Relaxed point defects in CuLi3Ga4Si8O24 (P1)

Each is one defect in a periodic cell, named by the atoms that it adds and removes. Nearby atoms may have rearranged, and its site needn't be the most stable one. Unless it was free, the lattice is the bulk crystal's, which may come from another functional.

Cu in place of one O atom (Cu3Ga8Li6O47Si16, charge +2, atomic moments summing to 1 μB), loosely relaxed in r2SCAN:
80
Lattice="-9.5562 -0.0107 0.0019 1.7934 -8.6206 -4.9258 -1.8127 -8.6338 4.9418" pbc="T T T"
O 0.391 -8.505 -3.933
Si 0.905 -10.006 -3.768
Cu -5.801 -8.444 -3.757
Si -2.947 -10.007 -3.656
Ga -1.039 -7.319 -3.597
O -7.106 -10.108 -3.194
O -2.348 -5.698 -3.071
O -2.418 -8.612 -3.039
O -0.045 -10.922 -2.814
O -4.856 -6.207 -2.474
O -2.926 -11.023 -2.362
O -7.741 -6.328 -2.095
O -5.442 -11.551 -1.811
O -5.303 -8.678 -1.775
O -0.502 -4.33 -1.598
O -0.547 -13.068 -1.507
Li -6.76 -13.033 -1.286
Si 0.02 -11.59 -1.325
Ga -6.674 -9.987 -1.285
Li -6.71 -4.369 -1.287
Si 0.044 -2.844 -1.348
Si -3.924 -11.674 -1.227
Cu -1.255 -7.641 -1.169
Si -4.79 -7.244 -1.225
Ga -1.987 -5.347 -1.15
Si -3.876 -2.879 -1.204
Ga -1.965 -14.283 -1.137
Li -2.552 -9.56 -1.061
Si -8.655 -7.235 -1.104
O -7.955 -8.668 -0.771
O -7.973 -2.808 -0.772
O -3.387 -13.078 -0.725
O -8.001 -11.483 -0.749
O -3.25 -15.865 -0.602
O -3.246 -7.261 -0.634
O -3.409 -4.305 -0.636
O -0.937 -10.687 -0.352
O -0.918 -1.991 -0.354
O -5.75 -15.359 0.014
O -3.793 -10.63 0.043
O -5.735 -6.725 -0.013
O -3.775 -1.844 0.051
O -8.647 -15.128 0.375
O -8.583 -6.505 0.384
O -6.232 -12.902 0.732
O -6.267 -10.119 0.663
O -6.204 -4.267 0.741
O -6.273 -1.45 0.662
O -1.596 -14.386 0.805
O -1.433 -8.496 0.778
O -1.577 -5.733 0.767
Si -0.859 -9.972 1.112
Ga -7.6 -11.663 1.186
Cu -7.51 -8.431 1.176
Ga -7.604 -3.042 1.158
Si -5.705 -14.312 1.265
Li -2.851 -12.89 1.286
Si -4.729 -10.059 1.263
Ga -2.889 -7.315 1.324
Si -9.586 -5.65 1.342
Si -5.685 -5.693 1.252
Si -9.613 -14.273 1.371
Li -2.866 -4.248 1.377
O -9.068 -4.162 1.535
O -9.069 -12.789 1.584
O -8.894 -10.065 1.709
O -4.204 -8.631 1.744
O -4.14 -5.777 1.84
O -1.838 -10.746 2.141
O -4.682 -11.061 2.543
O -6.646 -6.219 2.458
O -9.538 -6.326 2.829
O -7.217 -11.467 3.135
O -7.129 -8.647 3.159
O -2.448 -7.211 3.248
Ga -8.485 -9.943 3.647
Si -6.579 -7.235 3.729
Li -3.724 -8.734 3.791
Si -10.467 -7.2 3.826
O -9.845 -8.66 4.118

Cu in place of one O atom (Cu3Ga8Li6O47Si16, charge -2, atomic moments summing to 0.8 μB), loosely relaxed in r2SCAN:
80
Lattice="-9.5562 -0.0107 0.0019 1.7934 -8.6206 -4.9258 -1.8127 -8.6338 4.9418" pbc="T T T"
O -4.558 -10.042 -4.089
O 0.322 -8.539 -4.074
Si 0.901 -10.006 -3.81
Si -2.964 -10.097 -3.658
Cu -5.781 -8.327 -3.682
Ga -1.11 -7.325 -3.683
O -7.13 -10.102 -3.198
O -2.396 -8.651 -3.237
O -2.382 -5.813 -3.156
O -0.034 -10.882 -2.815
O -4.865 -6.329 -2.549
O -2.901 -10.986 -2.298
O -7.773 -6.34 -2.086
O -5.427 -11.492 -1.765
O -0.698 -7.171 -1.695
O -5.378 -8.657 -1.583
O -0.454 -4.444 -1.554
O -0.568 -13.018 -1.504
Si -3.82 -2.905 -1.37
Si 0.047 -2.939 -1.357
Li -6.681 -12.995 -1.35
Si -0.003 -11.543 -1.327
Li -6.715 -4.359 -1.269
Ga -6.734 -9.941 -1.209
Li -1.991 -8.733 -1.167
Si -4.82 -7.218 -1.179
Ga -1.956 -5.593 -1.198
Ga -2.023 -14.158 -1.141
Si -3.896 -11.499 -1.141
Si -8.713 -7.267 -1.123
O -8.182 -8.749 -0.977
O -8.016 -11.504 -0.782
O -3.26 -4.382 -0.788
O -7.977 -2.848 -0.766
O -3.279 -15.699 -0.69
O -3.351 -12.905 -0.599
O -3.272 -7.205 -0.631
O -0.95 -10.619 -0.382
O -0.917 -2.091 -0.355
O -5.772 -15.437 -0.089
O -5.767 -6.562 -0.027
O -3.806 -10.428 0.055
O -3.829 -2.345 0.274
O -8.694 -15.241 0.385
O -8.666 -6.613 0.392
O -6.304 -13.054 0.565
O -6.288 -10.221 0.669
O -6.199 -4.125 0.68
O -1.628 -14.425 0.795
O -1.583 -5.754 0.77
O -1.41 -8.489 0.932
Si -0.874 -9.984 1.121
Li -2.969 -4.053 1.129
Si -5.735 -14.407 1.181
Ga -7.584 -11.734 1.165
Si -5.682 -5.521 1.231
Ga -7.6 -2.953 1.203
Ga -2.873 -7.315 1.301
Si -9.617 -5.665 1.342
Si -9.655 -14.323 1.355
Li -3.073 -12.786 1.388
Si -4.761 -10.109 1.382
O -9.134 -12.835 1.463
O -9.014 -4.206 1.52
O -8.885 -10.118 1.627
Cu -7.821 -8.219 1.736
O -4.148 -8.646 1.803
O -4.154 -5.673 1.816
O -1.801 -10.876 2.115
O -4.468 -11.489 2.27
O -6.646 -5.797 2.52
O -9.583 -6.308 2.848
O -7.113 -12.022 2.965
Cu -6.355 -9.31 3.096
O -2.513 -7.108 3.237
Si -6.621 -7.124 3.518
Ga -8.52 -9.909 3.705
Li -3.765 -8.576 3.762
Si -10.537 -7.238 3.795
O -10.051 -8.747 3.893

Cu in place of one O atom (Cu3Ga8Li6O47Si16, charge -4, atomic moments summing to 0.6 μB), loosely relaxed in r2SCAN:
80
Lattice="-9.5562 -0.0107 0.0019 1.7934 -8.6206 -4.9258 -1.8127 -8.6338 4.9418" pbc="T T T"
O 0.358 -8.493 -4.14
O -4.645 -10.047 -3.963
Si -2.979 -10.036 -3.787
Si 0.891 -9.968 -3.826
Cu -5.701 -8.31 -3.727
Ga -1.089 -7.284 -3.738
O -2.34 -8.609 -3.283
O -7.159 -10.084 -3.198
O -2.364 -5.786 -3.194
O -0.066 -10.744 -2.78
O -4.828 -6.368 -2.587
O -2.953 -10.713 -2.232
O -7.744 -6.38 -2.12
O -5.253 -3.505 -1.978
O -5.442 -11.48 -1.739
O -0.68 -7.162 -1.726
O -0.568 -12.975 -1.595
O -5.413 -8.643 -1.565
O -0.452 -4.449 -1.577
Li -6.632 -13.023 -1.349
Si -0.015 -11.505 -1.346
Li -2.079 -8.902 -1.28
Si -3.812 -2.991 -1.319
Si 0.027 -2.942 -1.348
Ga -2.035 -14.082 -1.174
Ga -6.744 -9.955 -1.213
Si -4.803 -7.223 -1.193
Ga -1.908 -5.639 -1.233
Li -6.736 -4.298 -1.244
Si -3.907 -11.365 -1.113
Si -8.704 -7.255 -1.127
O -8.196 -8.743 -0.975
O -8.036 -11.507 -0.799
O -3.237 -4.484 -0.797
O -3.223 -15.543 -0.694
O -3.25 -7.251 -0.665
O -8.022 -2.86 -0.736
O -3.309 -12.784 -0.641
O -0.997 -10.657 -0.369
O -0.958 -2.15 -0.318
O -5.754 -15.41 -0.125
O -5.74 -6.537 -0.056
O -3.907 -10.391 0.159
O -8.645 -6.513 0.323
O -8.675 -15.243 0.362
O -3.917 -2.621 0.416
O -6.312 -13.047 0.551
O -6.345 -10.211 0.664
O -6.278 -4.166 0.694
O -1.594 -14.377 0.785
O -1.561 -5.779 0.765
O -1.364 -8.496 0.928
Si -5.716 -14.397 1.144
Si -0.868 -10.002 1.124
Li -2.978 -4.171 1.114
Ga -7.577 -11.718 1.201
Si -5.714 -5.543 1.243
Ga -7.623 -2.941 1.219
Si -9.63 -14.328 1.344
Ga -2.834 -7.335 1.269
Si -9.595 -5.68 1.347
Li -3.12 -12.693 1.363
O -9.106 -12.85 1.462
O -8.892 -10.194 1.579
Si -4.867 -10.049 1.558
O -9.041 -4.205 1.581
Cu -7.447 -8.519 1.708
O -4.097 -8.597 1.804
O -4.172 -5.64 1.788
O -1.817 -10.867 2.129
O -4.476 -11.526 2.299
O -6.657 -5.888 2.523
O -9.57 -6.361 2.832
O -2.52 -7.034 3.209
Cu -6.278 -9.431 3.455
Si -6.555 -7.252 3.53
Ga -8.524 -9.761 3.74
Li -3.85 -8.48 3.725
Si -10.566 -7.246 3.771
O -10.203 -8.786 3.867

Cu in place of one Ga atom (Cu3Ga7Li6O48Si16, charge -2), loosely relaxed in r2SCAN:
80
Lattice="-9.5562 -0.0107 0.0019 1.7934 -8.6206 -4.9258 -1.8127 -8.6338 4.9418" pbc="T T T"
O -4.558 -10.081 -4.088
O 0.336 -8.565 -4.059
Cu -5.652 -8.381 -3.855
Si 0.908 -10.039 -3.821
Si -3 -10.032 -3.667
Ga -1.062 -7.343 -3.636
O -7.127 -10.154 -3.219
O -2.432 -8.595 -3.201
O -2.343 -5.76 -3.126
O -0.045 -10.906 -2.824
O -4.837 -6.266 -2.558
O -2.859 -11.001 -2.348
O -7.748 -6.389 -2.092
O -5.4 -11.499 -1.772
O -0.683 -7.197 -1.687
O -5.333 -8.668 -1.646
O -0.568 -4.459 -1.61
O -0.534 -13.033 -1.534
Li -6.693 -12.947 -1.277
Si 0.016 -11.548 -1.325
Ga -6.708 -9.955 -1.28
Li -6.698 -4.199 -1.29
Si 0.024 -2.99 -1.336
Si -3.864 -11.536 -1.191
Si -4.796 -7.224 -1.238
Ga -1.956 -5.626 -1.169
Si -3.864 -2.963 -1.235
Ga -1.968 -14.193 -1.15
Li -1.948 -8.744 -1.143
Si -8.692 -7.297 -1.135
O -8.178 -8.79 -1.041
O -7.996 -11.506 -0.778
O -3.337 -12.961 -0.672
O -3.25 -7.186 -0.66
O -3.271 -4.365 -0.704
O -8.072 -3.071 -0.695
O -3.199 -15.737 -0.62
O -0.97 -10.672 -0.381
O -0.973 -2.161 -0.341
O -5.717 -15.27 -0.097
O -5.745 -6.602 -0.084
O -3.797 -10.53 0.088
O -3.84 -2.008 0.089
O -8.68 -15.365 0.379
O -8.65 -6.658 0.38
O -6.303 -10.096 0.644
O -6.209 -12.891 0.7
O -1.562 -14.412 0.8
O -1.55 -5.782 0.782
O -6.165 -4.203 0.772
O -1.493 -8.569 0.915
Si -0.882 -10.043 1.145
Ga -7.594 -2.986 1.139
Si -5.684 -14.305 1.209
Ga -7.612 -11.62 1.223
Si -5.671 -5.638 1.221
Si -4.79 -9.988 1.264
Ga -2.88 -7.321 1.293
Li -2.823 -4.208 1.288
Si -9.575 -14.383 1.354
Li -2.811 -12.885 1.351
Cu -7.844 -8.403 1.421
Si -9.579 -5.748 1.392
O -8.991 -12.924 1.488
O -8.891 -10.181 1.57
O -4.271 -8.542 1.724
O -8.956 -4.312 1.656
O -4.137 -5.699 1.799
O -1.823 -10.991 2.089
O -6.624 -6.195 2.417
O -4.683 -10.961 2.565
O -9.612 -6.47 2.85
O -7.126 -11.728 3.053
O -6.805 -8.711 3.24
O -2.583 -7.086 3.22
Cu -8.591 -9.226 3.707
Si -6.505 -7.22 3.684
O -10.459 -8.936 3.781
Li -3.761 -8.686 3.752
Si -10.62 -7.363 3.779

Cu in place of one Ga atom (Cu3Ga7Li6O48Si16, charge -1, atomic moments summing to 1 μB), loosely relaxed in r2SCAN:
80
Lattice="-9.5562 -0.0107 0.0019 1.7934 -8.6206 -4.9258 -1.8127 -8.6338 4.9418" pbc="T T T"
O 0.354 -8.525 -3.998
Si 0.9 -10.014 -3.806
Cu -5.727 -8.5 -3.849
Si -2.954 -10.059 -3.701
Ga -1.086 -7.343 -3.624
O -7.143 -10.146 -3.186
O -2.426 -8.633 -3.176
O -2.381 -5.786 -3.114
O -0.058 -10.898 -2.828
O -4.871 -6.223 -2.5
O -2.846 -11.084 -2.425
O -7.749 -6.376 -2.132
O -5.388 -11.502 -1.805
O -5.355 -8.655 -1.759
O -0.676 -7.196 -1.678
O -0.603 -4.424 -1.603
O -0.561 -13.033 -1.529
Li -6.701 -12.972 -1.299
Si 0 -11.552 -1.333
Ga -6.701 -9.957 -1.286
Li -6.709 -4.244 -1.294
Si -3.84 -2.976 -1.265
Si 0.003 -2.965 -1.337
Si -3.845 -11.563 -1.232
Si -4.814 -7.238 -1.228
Ga -1.978 -5.635 -1.161
Ga -1.988 -14.228 -1.141
Li -1.947 -8.736 -1.146
Si -8.682 -7.227 -1.123
O -8.014 -11.486 -0.769
O -8.088 -8.689 -0.84
O -3.355 -12.981 -0.677
O -3.311 -4.38 -0.696
O -8.075 -3.022 -0.704
O -3.245 -15.789 -0.622
O -3.268 -7.216 -0.645
O -0.949 -10.64 -0.374
O -0.95 -2.06 -0.364
O -5.767 -15.378 -0.039
O -3.752 -10.517 0.018
O -5.762 -6.704 -0.024
O -3.793 -1.948 0.009
O -8.668 -15.055 0.318
O -8.648 -6.477 0.319
O -6.25 -10.156 0.614
O -6.256 -12.944 0.681
O -6.195 -4.258 0.718
O -6.298 -1.521 0.736
O -1.615 -14.387 0.805
O -1.585 -5.767 0.787
O -1.437 -8.527 0.951
Si -0.874 -10.016 1.144
Si -5.731 -14.349 1.224
Ga -7.614 -11.659 1.193
Si -4.732 -10.035 1.233
Cu -7.669 -8.489 1.25
Si -5.699 -5.674 1.241
Ga -7.601 -3.033 1.152
Li -2.9 -12.904 1.344
Ga -2.873 -7.338 1.311
Li -2.87 -4.255 1.306
Si -9.631 -14.277 1.357
Si -9.603 -5.687 1.367
O -9.098 -12.8 1.575
O -8.888 -10.144 1.637
O -9.037 -4.227 1.648
O -4.228 -8.605 1.748
O -4.157 -5.751 1.823
O -1.826 -10.905 2.122
O -4.655 -11.065 2.495
O -6.657 -6.12 2.477
O -9.561 -6.437 2.806
O -7.139 -11.664 3.053
O -6.958 -8.641 3.099
O -2.52 -7.148 3.249
Cu -8.495 -9.892 3.651
Si -6.567 -7.225 3.679
Li -3.767 -8.686 3.774
Si -10.539 -7.235 3.829
O -10.077 -8.714 4.135

Cu in place of one Si atom (Cu3Ga8Li6O48Si15, charge -3), loosely relaxed in r2SCAN:
80
Lattice="-9.5562 -0.0107 0.0019 1.7934 -8.6206 -4.9258 -1.8127 -8.6338 4.9418" pbc="T T T"
O 0.333 -8.494 -4
Si -2.881 -10.109 -3.839
Si 0.899 -9.976 -3.791
Cu -5.784 -8.442 -3.741
Ga -1.121 -7.328 -3.575
O -7.133 -10.176 -3.22
O -2.434 -8.702 -3.201
O -2.447 -5.771 -3.051
O -0.076 -10.895 -2.867
O -2.806 -11.364 -2.792
O -4.936 -6.119 -2.373
O -7.825 -6.305 -2.066
O -5.331 -11.507 -1.911
O -5.472 -8.564 -1.794
O -0.765 -7.147 -1.667
O -0.62 -13.027 -1.568
Si 0.004 -11.575 -1.379
Si -3.743 -11.453 -1.396
O -0.578 -4.423 -1.431
Si -0.029 -2.93 -1.352
Li -6.644 -12.955 -1.313
Ga -6.755 -9.912 -1.253
Li -6.69 -4.33 -1.345
Si -3.786 -3.009 -1.325
O -8.281 -8.777 -1.171
Si -4.86 -7.227 -1.161
Ga -2.035 -14.193 -1.095
Li -2.139 -8.75 -1.129
Si -8.759 -7.275 -1.125
Ga -2.052 -5.588 -1.091
O -8.022 -11.615 -0.872
O -8.035 -2.852 -0.786
O -3.333 -12.853 -0.678
O -3.435 -10.061 -0.694
O -3.31 -7.175 -0.622
O -3.333 -15.748 -0.55
O -3.454 -4.401 -0.545
O -0.856 -10.672 -0.35
O -0.907 -1.961 -0.384
O -3.696 -1.823 -0.172
O -5.835 -15.385 0.075
O -5.823 -6.785 0.069
O -8.687 -15.063 0.389
O -8.711 -6.606 0.35
O -6.474 -10.187 0.534
O -6.35 -4.368 0.639
O -6.239 -1.553 0.555
O -6.333 -12.974 0.678
O -1.644 -14.349 0.838
O -1.633 -5.796 0.841
Cu -4.223 -10.434 0.961
O -1.399 -8.51 0.968
Ga -7.583 -11.58 1.121
Si -0.88 -10.006 1.131
Ga -7.622 -3.042 1.15
Si -5.804 -14.323 1.308
Si -5.793 -5.712 1.297
Si -9.662 -14.243 1.401
Li -3.24 -12.711 1.387
Ga -2.876 -7.366 1.364
Si -9.623 -5.726 1.352
Li -3.076 -4.229 1.397
O -9.059 -4.247 1.525
O -9.058 -12.787 1.605
O -8.94 -10.119 1.76
Cu -5.942 -8.822 1.865
O -4.083 -8.572 1.927
O -4.272 -5.72 1.906
O -1.827 -10.936 2.09
O -4.529 -11.519 2.469
O -6.774 -6.107 2.556
O -9.559 -6.36 2.855
O -7.175 -11.523 3.096
O -7.221 -8.633 3.325
O -2.486 -7.094 3.336
Ga -8.551 -9.963 3.612
Li -3.774 -8.727 3.787
Si -6.659 -7.204 3.768
Si -10.512 -7.19 3.872
O -9.938 -8.671 4.113

Cu in place of one Si atom (Cu3Ga8Li6O48Si15, charge -2, atomic moments summing to 1 μB), loosely relaxed in r2SCAN:
80
Lattice="-9.5562 -0.0107 0.0019 1.7934 -8.6206 -4.9258 -1.8127 -8.6338 4.9418" pbc="T T T"
O 0.329 -8.499 -3.997
Si -2.877 -10.089 -3.854
Si 0.899 -9.982 -3.805
Cu -5.787 -8.455 -3.752
Ga -1.118 -7.333 -3.563
O -7.127 -10.164 -3.236
O -2.44 -8.692 -3.194
O -2.447 -5.775 -3.037
O -0.061 -10.913 -2.879
O -2.791 -11.337 -2.793
O -4.947 -6.105 -2.353
O -7.823 -6.315 -2.063
O -5.326 -11.505 -1.933
O -5.462 -8.567 -1.796
O -0.76 -7.157 -1.656
O -0.62 -13.031 -1.556
Si 0.006 -11.576 -1.383
Si -3.739 -11.465 -1.436
O -0.577 -4.42 -1.444
Li -6.686 -4.332 -1.355
Si -0.022 -2.928 -1.367
Li -6.652 -12.956 -1.326
Ga -6.753 -9.922 -1.279
Si -3.782 -3.006 -1.315
Si -4.869 -7.223 -1.152
Ga -2.043 -14.185 -1.08
O -8.257 -8.781 -1.133
Li -2.159 -8.772 -1.116
Si -8.753 -7.281 -1.113
Ga -2.037 -5.598 -1.082
O -8.016 -11.597 -0.862
O -8.025 -2.849 -0.806
O -3.345 -12.831 -0.657
O -3.481 -10.112 -0.626
O -3.322 -7.187 -0.601
O -3.445 -4.4 -0.552
O -3.343 -15.739 -0.549
O -0.862 -10.657 -0.373
O -0.899 -1.952 -0.403
O -3.688 -1.808 -0.18
O -5.86 -15.394 0.106
O -5.831 -6.812 0.098
O -8.701 -15.098 0.393
O -8.709 -6.607 0.361
O -6.38 -10.235 0.513
O -6.234 -1.536 0.541
O -6.335 -4.362 0.635
O -6.311 -12.966 0.683
O -1.65 -14.35 0.843
O -1.635 -5.797 0.845
Cu -4.309 -10.343 1.03
O -1.422 -8.522 0.977
Ga -7.584 -11.598 1.115
Si -0.871 -10.009 1.117
Ga -7.628 -3.047 1.126
Si -5.806 -14.319 1.332
Si -5.795 -5.706 1.304
Si -9.662 -14.257 1.403
Li -3.17 -12.766 1.425
Ga -2.88 -7.361 1.372
Si -9.624 -5.723 1.356
Li -3.053 -4.236 1.395
O -9.058 -4.243 1.527
O -9.051 -12.8 1.595
O -8.921 -10.122 1.734
Cu -6.043 -8.752 1.751
O -4.134 -8.593 1.917
O -4.272 -5.737 1.916
O -1.834 -10.944 2.062
O -4.515 -11.497 2.476
O -6.773 -6.095 2.57
O -9.567 -6.351 2.862
O -7.161 -11.505 3.082
O -7.193 -8.604 3.302
O -2.5 -7.122 3.327
Ga -8.53 -9.953 3.594
Li -3.767 -8.725 3.808
Si -6.679 -7.171 3.801
Si -10.518 -7.201 3.863
O -9.922 -8.676 4.094

Ga in place of one O atom (Cu2Ga9Li6O47Si16, charge +1), loosely relaxed in r2SCAN:
80
Lattice="-9.5562 -0.0107 0.0019 1.7934 -8.6206 -4.9258 -1.8127 -8.6338 4.9418" pbc="T T T"
O 0.369 -8.536 -4.03
Si 0.926 -10.016 -3.797
Si -3 -9.983 -3.704
Cu -5.766 -8.313 -3.666
Ga -1.04 -7.315 -3.646
O -7.102 -10.133 -3.197
O -2.428 -8.558 -3.243
O -2.32 -5.742 -3.099
O -0.022 -10.915 -2.824
O -4.811 -6.31 -2.545
O -2.891 -10.957 -2.404
O -7.684 -6.355 -2.106
O -5.39 -11.475 -1.734
O -0.661 -7.191 -1.697
O -0.374 -13.108 -1.556
O -5.344 -8.67 -1.527
O -0.467 -4.532 -1.423
Li -6.599 -13.001 -1.294
Si 0.071 -11.59 -1.344
Ga -6.723 -9.926 -1.252
Li -6.698 -4.435 -1.274
Si 0.002 -3.02 -1.303
Ga -1.88 -14.173 -1.152
Si -3.825 -11.528 -1.206
Li -1.974 -8.715 -1.227
Si -8.663 -7.243 -1.188
Si -4.794 -7.209 -1.177
Si -3.848 -3.06 -1.215
Ga -1.942 -5.669 -1.137
O -8.18 -8.753 -1.007
O -7.998 -2.918 -0.759
O -3.245 -12.923 -0.682
O -7.951 -11.441 -0.741
O -3.132 -15.672 -0.644
O -3.242 -7.206 -0.616
O -3.236 -4.399 -0.599
O -1.032 -10.819 -0.429
O -0.921 -2.101 -0.341
O -5.667 -15.33 -0.101
O -5.733 -6.514 -0.049
O -3.91 -1.917 -0.035
O -3.79 -10.523 0.081
O -8.607 -15.297 0.363
O -8.613 -6.625 0.362
O -6.178 -12.944 0.664
O -6.112 -4.07 0.696
O -1.538 -14.405 0.802
O -1.525 -5.854 0.813
O -6.388 -1.383 0.782
O -6.316 -10 0.931
O -1.5 -8.669 0.897
Si -1.056 -10.212 1.069
Cu -8.786 -8.441 1.123
Si -5.659 -14.356 1.217
Ga -7.575 -11.762 1.192
Si -5.61 -5.492 1.215
Ga -7.588 -2.992 1.24
Si -9.555 -14.365 1.327
Li -2.824 -12.929 1.327
Si -4.687 -10.057 1.332
Ga -2.863 -7.34 1.32
Li -2.713 -4.277 1.321
Si -9.558 -5.713 1.379
O -9.029 -12.885 1.471
O -9.053 -10.282 1.573
O -8.98 -4.254 1.609
O -4.196 -8.622 1.848
O -4.094 -5.698 1.817
O -1.932 -11.096 2.097
O -6.605 -5.804 2.483
O -4.652 -11.107 2.571
Ga -7.011 -8.936 2.598
O -9.477 -6.505 2.81
O -7.119 -11.882 3.046
O -2.471 -7.134 3.225
Si -6.408 -6.972 3.601
Ga -8.683 -10.022 3.757
Li -3.654 -8.631 3.828
Si -10.506 -7.323 3.785
O -10.176 -8.873 3.887

Ga in place of one O atom (Cu2Ga9Li6O47Si16, charge +3), loosely relaxed in r2SCAN:
80
Lattice="-9.5562 -0.0107 0.0019 1.7934 -8.6206 -4.9258 -1.8127 -8.6338 4.9418" pbc="T T T"
O 0.353 -8.482 -4.026
Si -2.93 -10.034 -3.735
Cu -5.758 -8.426 -3.724
Ga -1.176 -7.314 -3.654
O -7.08 -10.199 -3.205
O -2.496 -8.591 -3.19
Si 0.972 -9.569 -3.054
O -2.438 -5.727 -3.078
O -0.038 -10.809 -2.744
O -2.851 -11.074 -2.473
O -4.946 -6.099 -2.38
O -7.765 -6.459 -2.127
O -5.385 -11.568 -1.843
O -5.371 -8.642 -1.759
O -0.767 -7.184 -1.707
O -0.361 -4.474 -1.573
O -0.609 -13.011 -1.524
O -8.326 -8.881 -1.498
Si -3.826 -11.571 -1.271
Si -0.022 -11.557 -1.289
Ga -6.537 -10.081 -1.309
Si -3.808 -2.892 -1.284
Li -6.726 -13.116 -1.246
Li -2.101 -8.766 -1.171
Si -8.78 -7.315 -1.208
Si -4.844 -7.231 -1.191
Ga -2.012 -5.708 -1.176
Li -6.205 -4.575 -1.228
Ga -2.01 -14.239 -1.125
O -7.896 -2.838 -0.86
O -3.374 -12.985 -0.693
O -8.029 -11.522 -0.695
O -3.186 -4.268 -0.7
O -3.313 -15.795 -0.62
O -3.302 -7.191 -0.624
O -0.924 -10.569 -0.375
Ga -0.995 -2.898 -0.159
O -5.842 -15.276 0.009
O -3.8 -10.481 -0.042
O -5.824 -6.753 0.018
O -3.734 -1.856 -0.031
O -8.666 -14.852 0.287
O -8.663 -6.829 0.343
O -6.288 -10.003 0.615
O -6.264 -1.556 0.618
O -1.562 -5.776 0.731
O -6.163 -4.307 0.708
O -1.693 -14.405 0.821
O -6.32 -12.864 0.78
O -1.445 -8.468 1.001
Si -0.883 -9.937 1.112
Ga -7.542 -3.073 1.097
Ga -7.538 -11.491 1.192
Si -4.711 -9.975 1.209
Cu -7.49 -8.299 1.216
Si -5.806 -14.287 1.299
Li -3.159 -12.828 1.255
Ga -2.888 -7.308 1.349
Si -9.57 -5.778 1.278
Si -5.72 -5.728 1.291
O -9.013 -4.273 1.305
Si -9.728 -14.37 1.374
Li -2.991 -4.308 1.399
O -8.898 -10.096 1.723
O -9.401 -12.804 1.844
O -4.235 -8.571 1.78
O -4.176 -5.788 1.852
O -1.766 -10.974 2.026
O -4.653 -11.057 2.43
O -6.726 -6.187 2.483
O -9.528 -6.332 2.799
Si -10.556 -12.132 2.875
O -7.163 -11.533 3.09
O -7.127 -8.667 3.265
O -2.478 -7.133 3.29
Ga -8.527 -9.861 3.687
Li -3.773 -8.607 3.832
Si -6.657 -7.212 3.759
Si -10.486 -7.14 3.839
O -9.89 -8.594 4.172

Ga in place of one O atom (Cu2Ga9Li6O47Si16, charge +5), loosely relaxed in r2SCAN:
80
Lattice="-9.5562 -0.0107 0.0019 1.7934 -8.6206 -4.9258 -1.8127 -8.6338 4.9418" pbc="T T T"
O 0.331 -8.529 -4.058
Si 0.852 -10.021 -3.785
Cu -5.751 -8.536 -3.772
Si -2.956 -10.016 -3.693
Ga -1.088 -7.39 -3.585
O -7.149 -10.139 -3.241
O -2.512 -8.564 -3.203
O -2.364 -5.732 -3.103
O -0.098 -10.871 -2.791
O -4.912 -6.261 -2.539
O -2.912 -11.056 -2.418
O -7.774 -6.395 -2.105
O -5.484 -11.534 -1.816
O -5.381 -8.694 -1.843
O -0.707 -7.229 -1.679
O -0.482 -13.072 -1.575
O -0.558 -4.508 -1.491
Li -7.023 -13.074 -1.298
Si -3.945 -11.559 -1.296
Si -0.013 -11.561 -1.323
Ga -6.756 -10.016 -1.347
Si -4.806 -7.281 -1.274
Li -6.749 -4.517 -1.311
Si -0.039 -3.024 -1.296
Ga -1.669 -14.39 -1.189
Li -1.946 -8.753 -1.165
Si -3.892 -2.987 -1.202
Si -8.723 -7.277 -1.142
Ga -2.009 -5.663 -1.142
Si -4.458 -14.563 -1.004
O -3.601 -13.16 -0.902
O -8.138 -8.766 -0.892
O -3.329 -15.736 -0.704
O -8.026 -11.49 -0.738
O -3.284 -7.275 -0.659
O -3.425 -4.428 -0.691
O -8.042 -2.968 -0.736
O -0.98 -10.751 -0.315
O -0.947 -2.072 -0.348
O -5.768 -14.865 -0.149
O -5.761 -6.743 -0.064
O -3.805 -1.873 -0.005
O -3.789 -10.709 0.069
O -8.642 -15.23 0.385
O -8.624 -6.696 0.398
O -6.305 -10.023 0.636
O -6.309 -1.476 0.647
O -1.603 -14.406 0.738
O -6.17 -4.238 0.727
O -1.586 -5.845 0.776
O -6.186 -12.695 0.959
O -1.503 -8.601 0.957
Cu -7.625 -8.544 1.039
Si -5.588 -5.655 1.121
Ga -7.704 -11.667 1.203
Si -4.761 -10.179 1.238
Si -0.956 -10.079 1.158
Ga -7.657 -3.123 1.184
Ga -2.832 -7.348 1.255
Si -9.601 -5.759 1.332
Li -2.778 -4.265 1.293
Si -9.619 -14.346 1.362
Si -5.739 -14.168 1.36
Li -2.77 -12.924 1.503
O -9.076 -4.27 1.542
O -9.085 -12.863 1.584
O -8.947 -10.106 1.763
O -4.339 -8.676 1.83
O -4.097 -5.839 1.828
O -1.869 -10.964 2.167
O -6.574 -6.247 2.357
O -4.707 -11.09 2.561
Ga -6.004 -8.293 2.803
O -9.508 -6.4 2.828
O -7.258 -11.458 3.157
O -2.397 -7.31 3.246
Ga -8.652 -10.219 3.69
Li -3.334 -8.973 3.783
Si -10.403 -7.278 3.826
O -9.738 -8.72 4.145
